Relaxed point defects in CaTa4O11 (P6322)

Each is one defect in a periodic cell, named by the atoms that it adds and removes. Nearby atoms may have rearranged, and its site needn't be the most stable one. Unless it was free, the lattice is the bulk crystal's, which may come from another functional.

V in place of one Ta atom (Ca6O66Ta23V, charge +2), loosely relaxed in r2SCAN:
96
Lattice="9.3324 5.388 0 0 10.7761 0 0 0 12.2868" pbc="T T T"
Ta 0.797 5.389 0.001
O 4.673 5.385 -0.001
Ta 7.085 5.385 -0.001
O 2.29 6.71 0.006
Ta 4.137 7.243 0.002
Ta 7.424 8.836 0.018
Ta 1.127 8.857 0.003
V 3.748 10.773 -0.001
O 7.932 10.774 -0.001
O 8.528 14.833 0.025
O 5.591 10.059 0.073
O 3.173 9.023 0.336
O 6.148 14.203 0.331
O 0.01 3.551 0.436
O 3.64 11.077 1.778
O 1.513 2.03 1.9
O 4.125 3.023 1.877
O 0.594 5.678 1.921
O 6.727 5.653 1.881
O 4.59 7.471 1.886
O 1.052 8.435 1.894
O 7.198 8.472 1.911
O 7.762 12.82 1.897
Ta 3.102 1.803 3.078
Ta 0.014 7.183 3.087
Ta 6.191 7.186 3.078
Ca 3.119 8.975 3.102
Ca 9.327 8.979 3.116
Ca 6.227 14.348 3.097
O 2.12 3.054 4.204
O 5.622 5.686 4.22
O 1.607 7.43 4.23
O 7.795 7.41 4.208
O 5.204 8.435 4.225
O 2.555 11.058 4.205
O 8.749 11.085 4.228
O 4.713 12.796 4.204
O 8.341 13.832 4.232
O 0.003 3.588 5.69
O 3.116 8.979 5.729
O 6.224 14.366 5.71
O 0.777 1.324 6.12
Ta 1.998 3.459 6.14
O 3.881 4.051 6.126
O 1.571 5.388 6.142
Ta 5.342 5.388 6.143
O 7.796 5.388 6.142
Ta 1.996 7.32 6.144
Ta 8.221 7.318 6.132
O 6.996 9.44 6.133
Ta 2.248 10.776 6.144
O 4.689 10.776 6.142
Ta 8.452 10.777 6.143
Ta 5.109 12.712 6.13
O 3.876 6.715 6.158
Ta 5.112 8.846 6.153
O 0.781 9.444 6.165
O 6.991 12.104 6.151
Ta 8.223 14.24 6.152
O 0.004 7.185 6.595
O 6.224 7.182 6.574
O 3.116 12.569 6.557
O 1.607 3.346 8.054
O 5.622 5.087 8.064
O 2.121 7.72 8.08
O 8.342 7.72 8.052
O 4.716 8.756 8.079
O 2.555 10.491 8.081
O 8.749 10.466 8.057
O 5.205 13.117 8.059
O 7.796 14.142 8.075
Ta 0.014 3.592 9.199
Ta 6.193 3.588 9.206
Ca 6.226 7.203 9.183
Ta 3.104 8.969 9.208
Ca 3.119 12.573 9.183
Ca 9.327 12.572 9.171
O 1.052 2.34 10.391
O 4.595 3.295 10.401
O 0.59 5.096 10.366
O 6.724 5.123 10.405
O 4.124 7.743 10.404
O 1.515 8.746 10.383
O 7.757 8.732 10.386
O 7.201 13.081 10.373
O 3.646 10.472 10.507
O 0.006 7.227 11.848
O 3.169 12.525 11.949
O 6.144 7.352 11.963
O 5.597 11.51 12.227
Ta 1.121 1.911 12.281
Ta 4.136 3.524 12.281
O 2.301 4.08 12.274
O 8.521 6.729 12.258
O 1.515 10.775 12.284
Ta 7.415 12.707 12.267

V in place of one Ta atom (Ca6O66Ta23V, charge +4), loosely relaxed in r2SCAN:
96
Lattice="9.3324 5.388 0 0 10.7761 0 0 0 12.2868" pbc="T T T"
Ta 4.287 3.434 0.013
O 2.346 3.982 0.035
O 2.457 6.615 0.029
O 8.521 6.877 0.012
Ta 3.89 10.732 0.023
O 1.583 10.838 0.025
O 5.373 12.067 0.048
Ta 1.162 2.014 0.124
Ta 0.994 5.443 0.077
O 5.371 9.329 0.095
Ta 7.316 8.75 0.257
O 3.042 8.943 0.415
O 9.318 9.05 0.364
O 6.282 14.329 0.395
O 4.123 3.014 1.918
O 0.647 5.668 1.929
O 6.817 5.747 1.869
O 4.623 7.399 1.939
O 0.967 8.467 1.902
O 7.735 12.719 1.858
O 1.481 2.038 1.971
O 3.65 11.032 1.969
O 7.199 8.568 2.065
Ta 9.331 12.632 3.04
Ca 6.227 14.322 3.033
Ca 0.066 3.602 3.103
Ta 6.117 7.101 3.114
Ca 3.079 8.979 3.133
Ta 3.164 12.523 3.109
O 8.704 11.026 4.149
O 2.14 3.118 4.204
O 5.6 5.645 4.225
O 7.863 7.326 4.215
O 1.556 7.427 4.246
O 4.708 12.755 4.244
O 8.294 13.793 4.208
O 5.236 8.402 4.293
O 2.423 11.118 4.306
O 6.166 14.324 5.748
O 0.064 3.54 5.76
O 3.094 9.034 5.763
Ta 2.115 3.527 6.049
Ta 8.135 7.355 6.045
Ta 8.52 10.755 5.985
O 3.862 4.185 6.098
O 1.509 5.413 6.116
O 7.651 5.366 6.149
O 7.086 9.349 6.139
O 0.703 9.355 6.139
O 7.054 12.114 6.092
Ta 5.412 5.394 6.192
O 3.931 6.793 6.185
Ta 1.997 7.364 6.162
Ta 5.086 8.817 6.202
O 4.841 10.731 6.2
Ta 2.048 10.785 6.194
Ta 5.131 12.606 6.166
Ta 8.137 14.149 6.157
O 0.57 1.231 6.416
O 3.067 1.803 6.539
O 9.313 12.496 6.648
O 6.269 7.195 6.764
O 1.823 3.547 8.148
O 5.522 5.007 8.084
O 2.076 7.727 8.077
O 4.682 8.746 8.115
O 2.505 10.491 8.065
O 8.646 10.468 8.13
O 5.225 13.038 8.056
O 7.802 14.119 8.074
O 8.442 8.099 8.341
O 7.908 9.427 8.831
Ca 5.91 6.986 9.208
Ta 3.072 8.986 9.22
Ca 3.25 12.471 9.227
Ta 6.219 14.31 9.238
V 0.581 3.641 9.298
Ca 9.33 12.681 9.252
O 1.003 2.365 10.324
O 0.739 5.035 10.315
O 6.808 5.064 10.328
O 4.63 3.3 10.384
O 4.02 7.669 10.369
O 1.467 8.772 10.389
O 3.711 10.451 10.393
O 7.223 13.056 10.389
O 6.291 7.268 11.656
O 3.1 1.801 11.861
O 9.326 12.531 11.884
O 7.591 10.627 12.075
Ta 7.073 5.405 12.242
O 8.616 15.022 12.242
O 4.777 5.408 12.263
Ta 4.272 7.369 12.271
Ta 1.036 8.928 12.271
Ta 7.258 12.524 12.264

V in place of one Ta atom (Ca6O66Ta23V, charge -2, atomic moments summing to 1.9 μB), loosely relaxed in r2SCAN:
96
Lattice="9.3324 5.388 0 0 10.7761 0 0 0 12.2868" pbc="T T T"
Ta 1.112 1.9 0.014
Ta 4.211 3.383 0.009
O 4.696 5.385 -0.001
Ta 7.018 5.391 0
O 2.359 6.701 0.006
O 8.465 6.782 0.008
O 5.495 9.363 0.031
O 1.246 10.773 0.004
Ta 7.347 12.753 0.004
O 0.021 3.588 0.446
O 3.081 9.029 0.369
O 6.193 3.607 0.491
O 1.488 2.002 1.946
O 0.627 5.688 1.931
O 6.82 5.696 1.937
O 4.62 7.421 1.918
O 0.992 8.46 1.909
O 7.235 8.451 1.941
O 3.758 11.084 1.917
O 7.743 12.789 1.939
O 4.088 3.104 1.952
Ca 6.209 3.593 3.049
Ca 3.128 9.02 2.963
Ta 3.142 12.502 3.008
Ca 0.024 3.581 3.059
Ta 0.02 7.19 3.068
Ta 6.216 7.202 3.061
O 2.102 3.043 4.232
O 5.635 5.685 4.229
O 7.815 7.429 4.235
O 1.597 7.454 4.235
O 5.204 8.453 4.231
O 2.523 11.043 4.227
O 8.759 11.065 4.23
O 4.716 12.793 4.22
O 8.324 13.84 4.224
O 0.002 3.59 5.732
O 6.221 14.363 5.717
O 3.111 8.984 5.761
O 0.748 1.308 6.137
Ta 2.009 3.457 6.112
O 3.892 4.057 6.137
O 1.583 5.389 6.143
Ta 5.357 5.39 6.142
O 7.775 5.389 6.141
O 3.885 6.712 6.145
Ta 8.214 7.328 6.144
O 6.998 9.442 6.143
O 0.758 9.453 6.147
Ta 2.227 10.778 6.142
O 4.701 10.777 6.142
Ta 8.461 10.778 6.143
O 6.992 12.103 6.138
Ta 5.1 12.712 6.129
Ta 8.217 14.232 6.137
Ta 2.006 7.33 6.171
Ta 5.103 8.849 6.154
O 3.11 12.567 6.523
O 0.001 7.183 6.556
O 6.222 7.188 6.565
O 7.817 14.126 8.047
O 1.599 3.321 8.05
O 5.636 5.091 8.054
O 2.105 7.734 8.053
O 8.322 7.713 8.06
O 4.721 8.76 8.063
O 2.524 10.508 8.058
O 8.756 10.484 8.056
O 5.203 13.1 8.052
Ta 0.019 3.583 9.213
Ca 0.026 7.194 9.225
Ca 6.211 7.181 9.236
Ta 6.218 14.35 9.221
Ta 3.146 9.052 9.275
Ca 3.126 12.532 9.316
O 6.818 5.076 10.349
O 4.092 7.67 10.332
O 1.493 8.775 10.337
O 7.742 8.763 10.347
O 7.232 13.094 10.337
O 0.985 2.309 10.373
O 4.618 3.356 10.362
O 0.623 5.084 10.354
O 3.762 10.468 10.368
O 0.028 7.189 11.838
O 6.194 7.174 11.796
O 3.075 12.516 11.911
O 2.357 4.063 12.276
Ta 0.867 5.384 12.286
Ta 4.206 7.374 12.27
Ta 7.339 8.815 12.277
Ta 1.12 8.875 12.268
V 4.188 10.778 12.285
O 7.819 10.781 12.285
O 5.487 12.212 12.26
O 8.458 14.749 12.271

V in place of one Ta atom (Ca6O66Ta23V, charge -4, atomic moments summing to 3.5 μB), loosely relaxed in r2SCAN:
96
Lattice="9.3324 5.388 0 0 10.7761 0 0 0 12.2868" pbc="T T T"
Ta 1.114 1.911 0.017
Ta 4.233 3.37 0.016
Ta 0.904 5.391 0.001
Ta 7.019 5.394 0.002
O 2.378 6.698 0.019
O 8.459 6.798 0.013
O 5.472 9.306 0.027
O 1.235 10.779 0.006
V 4.169 10.779 -0.001
O 7.758 10.78 0
Ta 7.337 12.75 0.007
O 0.024 3.604 0.44
O 3.071 9.032 0.37
O 6.203 3.614 0.521
O 0.626 5.676 1.93
O 6.837 5.699 1.945
O 4.62 7.407 1.92
O 0.988 8.459 1.912
O 7.228 8.467 1.946
O 7.735 12.777 1.948
O 1.486 2 1.952
O 4.078 3.128 1.961
O 3.812 11.084 1.968
Ca 6.205 3.589 3.042
Ca 3.134 9.025 2.954
Ta 3.148 12.486 3.009
Ca 0.025 3.581 3.053
Ta 0.016 7.196 3.068
Ta 6.231 7.206 3.063
O 2.094 3.061 4.24
O 5.627 5.677 4.225
O 1.604 7.445 4.228
O 7.823 7.422 4.227
O 5.196 8.455 4.223
O 2.489 11.045 4.219
O 8.757 11.054 4.227
O 4.723 12.798 4.227
O 8.322 13.849 4.213
O 0.002 3.595 5.746
O 6.222 14.361 5.722
O 3.109 8.982 5.756
O 0.746 1.309 6.144
Ta 2.013 3.462 6.113
O 3.895 4.06 6.142
O 1.596 5.39 6.144
Ta 5.367 5.39 6.14
O 7.766 5.388 6.143
O 3.89 6.71 6.136
O 6.991 9.442 6.135
O 0.757 9.45 6.139
Ta 2.228 10.78 6.142
O 4.689 10.776 6.148
Ta 8.455 10.778 6.141
O 6.984 12.092 6.14
Ta 5.097 12.712 6.133
Ta 8.221 14.232 6.135
Ta 2.009 7.33 6.171
Ta 8.219 7.331 6.152
Ta 5.1 8.845 6.151
O 3.108 1.795 6.526
O 0 7.18 6.538
O 6.221 7.187 6.561
O 2.094 7.716 8.045
O 1.605 3.33 8.054
O 5.628 5.096 8.058
O 8.323 7.701 8.073
O 4.726 8.748 8.056
O 2.493 10.502 8.066
O 8.75 10.493 8.055
O 5.201 13.095 8.057
O 7.826 14.127 8.053
Ta 0.016 3.58 9.215
Ca 0.027 7.192 9.236
Ca 6.206 7.182 9.24
Ta 6.228 14.349 9.22
Ta 3.15 9.064 9.276
Ca 3.134 12.52 9.332
O 6.832 5.069 10.345
O 4.076 7.644 10.321
O 1.484 8.776 10.332
O 7.73 8.778 10.336
O 3.816 10.465 10.319
O 7.227 13.08 10.332
O 0.978 2.306 10.366
O 4.617 3.362 10.359
O 0.621 5.095 10.359
O 0.03 7.179 11.844
O 6.204 7.166 11.763
O 3.069 12.522 11.907
O 2.372 4.068 12.268
O 4.722 5.386 12.283
Ta 4.232 7.402 12.264
Ta 7.333 8.817 12.27
Ta 1.116 8.882 12.263
O 5.471 12.253 12.264
O 8.455 14.746 12.264

V in place of one Ta atom (Ca6O66Ta23V, charge -3, atomic moments summing to 2.7 μB), loosely relaxed in r2SCAN:
96
Lattice="9.3324 5.388 0 0 10.7761 0 0 0 12.2868" pbc="T T T"
Ta 1.111 1.907 0.023
Ta 4.232 3.378 0.014
Ta 0.9 5.387 0
O 4.729 5.388 0
Ta 7.018 5.39 0.001
O 2.372 6.703 0.011
O 8.462 6.789 0.016
O 5.477 9.296 0.026
O 1.253 10.775 0.002
O 7.766 10.778 0
Ta 7.337 12.75 0.007
O 0.03 3.601 0.445
O 3.068 9.019 0.376
O 6.204 3.617 0.521
O 1.489 1.996 1.948
O 0.629 5.686 1.931
O 6.838 5.702 1.944
O 4.622 7.408 1.924
O 0.983 8.462 1.911
O 7.232 8.458 1.948
O 7.736 12.781 1.947
O 4.078 3.122 1.961
O 3.808 11.085 1.988
Ca 6.209 3.595 3.049
Ca 3.127 9.024 2.965
Ta 3.157 12.497 3.011
Ca 0.028 3.578 3.056
Ta 0.015 7.189 3.061
Ta 6.221 7.206 3.058
O 2.088 3.053 4.247
O 5.636 5.682 4.229
O 7.822 7.429 4.238
O 1.592 7.454 4.231
O 5.207 8.457 4.225
O 2.494 11.047 4.233
O 8.753 11.059 4.228
O 4.726 12.801 4.228
O 8.318 13.841 4.221
O 9.33 8.979 5.741
O 6.22 14.363 5.722
O 3.109 8.983 5.754
O 0.74 1.306 6.148
Ta 2.009 3.46 6.114
O 3.894 4.055 6.144
O 1.582 5.389 6.145
Ta 5.361 5.39 6.141
O 7.772 5.387 6.142
O 3.886 6.71 6.135
Ta 8.213 7.33 6.147
O 0.752 9.448 6.136
O 6.994 9.443 6.141
Ta 2.222 10.778 6.141
O 4.691 10.777 6.142
Ta 8.458 10.777 6.141
O 6.988 12.101 6.141
Ta 5.096 12.713 6.133
Ta 8.216 14.227 6.135
Ta 2.006 7.328 6.17
Ta 5.099 8.848 6.151
O 3.106 12.567 6.527
O 9.329 12.568 6.544
O 6.221 7.187 6.559
O 2.092 7.722 8.038
O 7.823 14.123 8.045
O 1.595 3.318 8.053
O 5.636 5.093 8.054
O 8.315 7.711 8.062
O 4.73 8.752 8.054
O 2.495 10.503 8.052
O 8.754 10.489 8.057
O 5.202 13.097 8.058
Ta 0.015 3.586 9.22
Ca 0.029 7.195 9.23
Ca 6.211 7.178 9.236
Ta 6.223 14.347 9.224
Ta 3.159 9.057 9.272
Ca 3.126 12.527 9.316
O 6.834 5.07 10.343
O 4.082 7.652 10.321
O 1.491 8.775 10.333
O 7.735 8.769 10.336
O 3.812 10.465 10.299
O 7.229 13.087 10.331
O 0.976 2.308 10.371
O 4.621 3.369 10.359
O 0.624 5.086 10.355
O 0.032 7.178 11.84
O 6.205 7.162 11.766
O 3.064 12.537 11.903
O 2.373 4.075 12.272
Ta 4.23 7.394 12.266
Ta 7.333 8.813 12.275
Ta 1.117 8.872 12.259
V 4.162 10.78 12.285
O 5.474 12.266 12.261
O 8.46 14.752 12.263

V in place of one Ta atom (Ca6O66Ta23V, charge +1, atomic moments summing to 0.9 μB), loosely relaxed in r2SCAN:
96
Lattice="9.3324 5.388 0 0 10.7761 0 0 0 12.2868" pbc="T T T"
Ta 1.125 1.983 0.001
O 4.619 5.347 0.01
Ta 0.838 5.379 -0.001
O 2.305 6.688 0.011
Ta 4.147 7.257 0.01
Ta 1.151 8.808 0.004
Ta 7.381 8.789 0.003
O 5.509 9.599 0.041
V 4.2 10.729 0.003
O 1.223 10.774 -0.001
O 7.78 10.751 0.005
Ta 7.312 12.65 0
O 8.628 14.998 0.015
O 3.096 9.039 0.345
O 6.265 14.364 0.364
O 0.004 3.598 0.457
O 3.725 11.05 1.753
O 1.513 2.013 1.923
O 4.16 3.013 1.901
O 0.58 5.685 1.916
O 6.759 5.697 1.908
O 4.597 7.464 1.893
O 1.032 8.434 1.915
O 7.201 8.47 1.928
O 7.749 12.843 1.894
Ca 3.117 8.981 3.044
Ta 3.127 12.532 3.045
Ca 0.009 3.589 3.098
Ca 6.229 3.601 3.09
Ta 0.011 7.189 3.084
Ta 6.203 7.205 3.083
O 2.146 3.025 4.205
O 5.629 5.691 4.23
O 1.599 7.434 4.236
O 7.805 7.418 4.219
O 5.197 8.447 4.235
O 2.574 11.034 4.202
O 8.75 11.079 4.225
O 4.719 12.783 4.213
O 8.338 13.84 4.231
O 0.007 3.586 5.687
O 6.235 14.371 5.715
O 3.123 8.972 5.753
O 0.799 1.332 6.12
Ta 1.998 3.444 6.129
O 3.887 4.042 6.127
O 1.572 5.382 6.138
Ta 5.334 5.386 6.142
O 7.828 5.39 6.14
Ta 8.234 7.312 6.132
O 6.998 9.446 6.141
Ta 8.46 10.778 6.139
O 6.995 12.099 6.141
Ta 5.117 12.717 6.133
Ta 8.239 14.245 6.147
O 3.875 6.702 6.162
Ta 2 7.321 6.158
Ta 5.12 8.846 6.161
O 0.797 9.45 6.17
Ta 2.28 10.773 6.154
O 4.68 10.775 6.155
O 0.009 7.187 6.587
O 6.231 7.179 6.568
O 3.125 12.568 6.559
O 8.335 7.718 8.048
O 1.595 3.346 8.051
O 5.636 5.086 8.058
O 2.136 7.732 8.08
O 4.717 8.752 8.084
O 2.566 10.502 8.102
O 8.75 10.483 8.054
O 5.223 13.11 8.059
O 7.816 14.134 8.066
Ca 0.008 7.196 9.186
Ca 6.214 7.186 9.188
Ta 3.123 8.99 9.247
Ta 9.326 8.982 9.196
Ca 3.108 12.569 9.243
Ta 6.22 14.366 9.207
O 0.993 2.346 10.373
O 4.619 3.299 10.375
O 0.562 5.106 10.381
O 6.76 5.117 10.378
O 4.113 7.708 10.394
O 1.507 8.731 10.368
O 7.724 8.748 10.363
O 7.251 13.127 10.394
O 3.731 10.451 10.535
O 6.15 7.234 11.902
O 3.063 12.446 11.914
O 9.31 12.603 11.908
Ta 4.208 3.373 12.276
O 2.325 4.003 12.267
Ta 7.031 5.443 12.283
O 8.473 6.841 12.274
O 5.409 12.123 12.257

V in place of one Ta atom (Ca6O66Ta23V, charge +3, atomic moments summing to 0.8 μB), loosely relaxed in r2SCAN:
96
Lattice="9.3324 5.388 0 0 10.7761 0 0 0 12.2868" pbc="T T T"
Ta 1.136 2.036 0.033
Ta 4.272 3.47 0.005
O 2.36 4.05 0.044
Ta 1.032 8.918 0.009
O 5.372 12.072 0.039
Ta 0.982 5.463 0.095
O 2.424 6.684 0.07
O 5.357 9.345 0.069
Ta 7.316 8.761 0.226
O 3.035 8.981 0.43
O 9.31 9.071 0.378
O 6.273 14.341 0.392
O 1.499 2.091 1.91
O 4.132 3.039 1.91
O 6.797 5.757 1.861
O 4.605 7.423 1.94
O 0.943 8.454 1.914
O 3.641 11.061 1.939
O 7.719 12.696 1.879
O 0.628 5.664 1.952
O 7.18 8.578 2.033
Ca 6.226 14.324 3.035
Ca 0.05 3.63 3.117
Ta 6.095 7.108 3.105
Ca 3.068 9.002 3.106
Ta 3.141 12.55 3.074
Ta 9.31 12.594 3.094
O 2.118 3.098 4.21
O 5.607 5.649 4.218
O 7.855 7.347 4.183
O 1.58 7.447 4.236
O 4.697 12.771 4.234
O 8.281 13.805 4.209
O 5.234 8.406 4.297
O 2.453 11.113 4.269
O 8.77 11.051 4.26
O 6.201 14.321 5.726
O 0.044 3.558 5.764
O 3.095 9.016 5.761
Ta 8.138 7.352 6.011
Ta 2.083 3.485 6.069
O 3.895 4.097 6.091
O 1.593 5.394 6.108
O 7.672 5.382 6.135
Ta 2.026 7.325 6.141
O 0.69 9.453 6.106
Ta 5.403 5.368 6.192
O 3.942 6.756 6.179
Ta 5.092 8.83 6.215
O 7.08 9.328 6.202
O 4.804 10.74 6.176
Ta 2.093 10.788 6.162
Ta 8.522 10.755 6.166
O 7.04 12.084 6.175
Ta 5.126 12.638 6.158
Ta 8.174 14.181 6.153
O 0.642 1.312 6.306
O 3.087 1.791 6.554
O 0.02 7.172 6.578
O 6.266 7.183 6.745
O 1.842 3.569 8.147
O 5.538 4.999 8.073
O 2.068 7.733 8.054
O 4.651 8.745 8.109
O 8.93 10.414 8.093
O 2.466 10.503 8.064
O 5.212 13.053 8.061
O 7.808 14.115 8.066
O 8.609 7.744 8.315
V 0.529 3.87 9.212
Ca 5.868 6.993 9.212
O 7.901 8.424 9.241
Ta 3.024 9.006 9.211
Ca 3.156 12.546 9.229
Ca 9.323 12.6 9.209
Ta 6.224 14.294 9.235
O 0.963 2.554 10.343
O 6.8 5.067 10.328
O 0.79 5.158 10.338
O 4.631 3.327 10.383
O 3.989 7.696 10.378
O 1.451 8.75 10.394
O 3.68 10.472 10.375
O 7.227 13.062 10.392
O 6.268 7.27 11.672
O 3.091 1.834 11.83
O 9.307 12.55 11.923
O 7.599 10.641 12.045
Ta 7.069 5.407 12.231
O 4.756 5.431 12.258
O 8.502 6.892 12.282
Ta 4.254 7.4 12.265
Ta 3.881 10.763 12.284
O 1.569 10.854 12.277
Ta 7.253 12.537 12.278
O 8.609 15.031 12.261

V in place of one Ta atom (Ca14O154Ta55V), loosely relaxed in r2SCAN:
224
Lattice="-6.2216 0 12.2868 -9.3324 -5.388 -12.2868 -3.1108 -16.1641 0" pbc="T T T"
O -10.947 -19.534 -10.365
O -11.869 -15.872 -10.37
O -11.448 -13.108 -10.373
O -10.948 -8.736 -10.358
Ca -12.458 -17.972 -9.225
Ta -12.454 -14.367 -9.217
Ca -9.346 -12.571 -9.214
Ta -9.351 -8.97 -9.212
O -13.984 -19.518 -8.062
O -10.323 -18.519 -8.088
O -13.042 -15.871 -8.064
O -10.862 -14.122 -8.061
O -9.931 -10.477 -8.054
O -7.749 -8.73 -8.064
O -6.775 -5.131 -8.111
O -10.36 -7.718 -8.047
O -12.452 -17.965 -6.588
O -9.348 -12.573 -6.563
O -6.228 -7.188 -6.565
O -12.454 -7.176 -6.535
Ta -13.567 -19.621 -6.152
Ta -10.458 -18.105 -6.176
O -8.576 -17.499 -6.162
Ta -13.334 -16.167 -6.151
O -10.879 -16.17 -6.157
O -8.569 -6.716 -6.153
Ta -7.098 -5.393 -6.17
O -8.568 -4.068 -6.188
O -8.583 -14.841 -6.14
Ta -10.462 -14.234 -6.145
Ta -13.568 -12.705 -6.141
Ta -7.353 -12.708 -6.141
O -11.689 -12.101 -6.144
Ta -10.223 -10.773 -6.142
O -7.772 -10.774 -6.145
O -11.688 -9.443 -6.13
Ta -7.35 -8.839 -6.15
Ta -10.456 -7.317 -6.13
O -10.875 -5.386 -6.136
O -6.23 -3.598 -5.75
O -12.456 -14.371 -5.725
O -9.343 -8.976 -5.716
O -10.861 -18.224 -4.252
O -6.814 -5.681 -4.251
O -13.457 -19.231 -4.234
O -13.033 -16.468 -4.236
O -6.827 -16.459 -4.232
O -10.364 -13.824 -4.228
O -13.973 -12.829 -4.226
O -7.767 -12.817 -4.227
O -9.936 -11.06 -4.225
O -13.434 -8.42 -4.199
O -7.243 -8.434 -4.229
O -10.855 -7.409 -4.208
O -4.638 -7.43 -4.228
O -12.996 -5.645 -4.169
O -4.143 -3.05 -4.239
Ta -12.447 -17.973 -3.087
Ca -12.461 -14.378 -3.07
Ca -6.254 -14.365 -3.067
Ta -9.364 -12.564 -3.07
Ca -9.348 -8.967 -3.072
Ta -6.23 -7.177 -3.08
Ca -6.234 -3.597 -3.093
Ta -3.136 -1.8 -3.071
Ca -15.564 -19.756 -3.001
Ta -12.443 -7.157 -3.029
O -11.439 -19.229 -1.924
O -14.049 -18.225 -1.925
O -11.875 -16.471 -1.923
O -5.674 -16.457 -1.916
O -14.565 -13.84 -1.912
O -8.364 -13.818 -1.914
O -10.961 -12.81 -1.918
O -4.737 -12.806 -1.918
O -14.978 -11.071 -1.918
O -8.788 -11.046 -1.911
O -11.433 -8.433 -1.901
O -5.229 -8.439 -1.914
O -14.055 -7.401 -1.919
O -7.829 -7.418 -1.917
O -5.648 -5.676 -1.918
O -2.132 -3.062 -1.924
O -4.733 -2.039 -1.918
O -11.812 -5.696 -1.757
O -15.587 -19.823 -0.395
O -12.469 -14.375 -0.423
O -6.285 -14.357 -0.431
O -15.554 -8.967 -0.43
O -3.119 -8.981 -0.419
O -9.373 -8.928 -0.379
O -6.223 -3.586 -0.425
Ta -17.567 -19.654 0
Ta -14.487 -18.149 -0.019
O -16.338 -17.503 -0.019
O -10.14 -17.516 0.011
O -14.033 -16.191 -0.005
Ta -11.611 -16.178 -0.001
O -7.831 -16.162 0.001
Ta -5.395 -16.158 0.002
O -16.339 -14.854 0.002
O -10.136 -14.847 -0.002
O -3.984 -14.774 0.007
Ta -14.462 -14.262 0.002
Ta -8.263 -14.221 0.005
Ta -11.363 -12.704 -0.001
Ta -5.125 -12.735 0.006
O -13.235 -12.097 0.004
O -7.016 -12.085 0.005
Ta -14.719 -10.781 0.006
O -10.933 -10.768 0.003
Ta -8.485 -10.761 -0.001
O -4.699 -10.783 0.005
Ta -2.257 -10.789 0
O -13.236 -9.461 0.022
O -7.02 -9.418 -0.009
Ta -5.107 -8.859 -0.003
Ta -11.401 -8.843 0.014
Ta -14.45 -7.277 0.004
Ta -8.175 -7.331 0.009
Ta -2.004 -7.312 -0.001
O -3.881 -6.709 -0.006
O -14.294 -5.385 0.008
V -11.342 -5.391 -0.004
O -7.781 -5.381 0.006
Ta -5.337 -5.378 0
O -1.563 -5.376 0.001
O -10.114 -4.072 -0.045
O -3.882 -4.052 -0.001
Ta -8.189 -3.435 -0.001
Ta -1.988 -3.419 0.002
Ta -5.121 -1.928 0.002
O -0.868 -1.39 -0.003
O -10.069 -6.598 0.05
O -12.477 -17.991 0.403
O -15.569 -12.583 0.423
O -9.367 -12.563 0.418
O -3.126 -12.584 0.433
O -6.213 -7.185 0.424
O -12.463 -7.128 0.38
O -3.155 -1.796 0.441
O -11.821 -5.083 1.759
O -14.544 -18.51 1.907
O -11.887 -15.884 1.916
O -5.684 -15.871 1.924
O -14.057 -14.132 1.916
O -7.853 -14.119 1.922
O -11.455 -13.117 1.915
O -5.254 -13.1 1.929
O -14.99 -10.481 1.924
O -8.771 -10.473 1.916
O -10.941 -8.708 1.91
O -4.717 -8.731 1.914
O -14.57 -7.713 1.914
O -8.33 -7.705 1.926
O -5.639 -5.09 1.917
O -7.828 -3.352 1.924
O -5.237 -2.33 1.923
Ta -15.553 -19.788 3.023
Ca -12.448 -7.177 2.993
Ca -12.457 -17.965 3.075
Ta -12.462 -14.372 3.072
Ta -6.254 -14.365 3.078
Ca -9.355 -12.565 3.076
Ta -9.344 -8.971 3.077
Ca -6.227 -7.177 3.084
Ta -6.225 -3.59 3.084
Ca -3.128 -1.792 3.084
O -13.042 -15.873 4.228
O -10.866 -14.125 4.23
O -13.469 -13.114 4.228
O -7.258 -13.111 4.238
O -9.929 -10.475 4.229
O -7.749 -8.735 4.228
O -10.356 -7.714 4.222
O -4.131 -7.721 4.229
O -6.806 -5.093 4.237
O -10.854 -3.371 4.208
O -4.637 -3.336 4.249
O -7.231 -2.329 4.238
O -6.828 -15.867 4.258
O -12.451 -17.961 5.717
O -9.348 -12.572 5.728
O -6.23 -7.183 5.726
Ta -13.336 -16.165 6.143
O -10.879 -16.163 6.145
Ta -10.463 -14.23 6.147
O -11.692 -12.104 6.142
O -5.464 -12.107 6.143
Ta -10.225 -10.776 6.148
O -5.468 -9.453 6.142
O -11.69 -9.45 6.145
Ta -7.347 -8.842 6.146
Ta -10.457 -7.321 6.139
O -8.573 -6.717 6.144
O -10.873 -5.39 6.139
O -8.572 -4.06 6.144
Ta -10.457 -3.454 6.126
Ta -7.101 -16.154 6.172
O -8.577 -14.836 6.169
Ta -7.351 -12.709 6.158
O -7.768 -10.776 6.151
Ta -7.108 -5.386 6.153
O -4.655 -5.383 6.162
Ta -4.236 -3.445 6.17
Ta -7.345 -1.927 6.155
O -5.458 -1.321 6.189
O -12.46 -14.368 6.564
O -6.229 -14.363 6.568
O -9.344 -8.979 6.562
O -6.228 -3.588 6.588
O -10.369 -13.828 8.062
O -7.757 -12.823 8.07
O -9.933 -11.067 8.061
O -7.244 -8.443 8.061
O -6.818 -5.682 8.066
O -7.76 -2.04 8.063
Ta -9.359 -12.578 9.222
Ca -9.345 -8.981 9.216
Ta -6.231 -7.188 9.22
Ca -6.232 -3.583 9.228
O -8.362 -13.842 10.374
O -8.769 -11.072 10.371
O -7.829 -7.43 10.372
